Relaxed structures: R32 Ni3Se2(01-12) on R-3m B(11-20)

3 cells of Ni3Se2(01-12) on 2 of B(11-20), with [2-201] along [2-201]; the film is strained by −1.0% and −4.7% in the plane and +3.0% along its normal. The learned potential PET-MAD placed the film on the substrate, for up to three pairs of terminations. DFT then relaxed up to 6 Å on each side of the interface, with the rest of the substrate held and the rest of the film rigid, and the same atoms of each slab alone.

The strained slab of R32 Ni3Se2(01-12) alone (36 Ni and 24 Se atoms), relaxed in r2SCAN+rVV10:
60
Lattice="0.2787 7.0191 0 -10.0747 0 0 0 0 25.6" pbc="T T F"
Se -8.287 1.018 6.746
Se -1.478 3.357 6.746
Se -4.743 5.697 6.746
Ni -6.292 0.355 7.575
Ni -9.557 2.695 7.575
Ni -2.748 5.035 7.575
Ni -9.776 0.436 8.389
Ni -2.967 2.775 8.389
Ni -6.232 5.115 8.389
Ni -7.739 1.687 8.988
Ni -0.929 4.027 8.988
Ni -4.195 6.367 8.988
Se -3.01 0.96 9.665
Se -6.276 3.3 9.665
Se -9.541 5.639 9.665
Se -9.795 2.275 9.89
Se -2.985 4.615 9.89
Se -6.251 6.955 9.89
Ni -0.954 0.432 10.54
Ni -4.219 2.771 10.54
Ni -7.485 5.111 10.54
Ni -4.732 0.45 11.265
Ni -7.997 2.79 11.265
Ni -1.188 5.129 11.265
Ni -2.611 1.588 11.993
Ni -5.877 3.928 11.993
Ni -9.142 6.268 11.993
Se -8.027 0.954 12.736
Se -1.217 3.294 12.736
Se -4.482 5.634 12.736
Se -4.676 2.18 12.858
Se -7.941 4.52 12.858
Se -1.132 6.86 12.858
Ni -5.965 0.398 13.577
Ni -9.23 2.737 13.577
Ni -2.42 5.077 13.577
Ni -9.714 0.387 14.317
Ni -2.905 2.727 14.317
Ni -6.17 5.067 14.317
Ni -7.601 1.558 15.037
Ni -0.791 3.897 15.037
Ni -4.056 6.237 15.037
Se -2.866 0.867 15.727
Se -6.131 3.206 15.727
Se -9.396 5.546 15.727
Se -9.697 2.143 15.926
Se -2.888 4.482 15.926
Se -6.153 6.822 15.926
Ni -0.772 0.318 16.613
Ni -4.037 2.657 16.613
Ni -7.303 4.997 16.613
Ni -4.694 0.371 17.201
Ni -7.96 2.711 17.201
Ni -1.15 5.051 17.201
Ni -2.543 1.169 18.005
Ni -5.809 3.509 18.005
Ni -9.074 5.848 18.005
Se -4.485 1.91 18.909
Se -7.751 4.25 18.909
Se -0.941 6.59 18.909
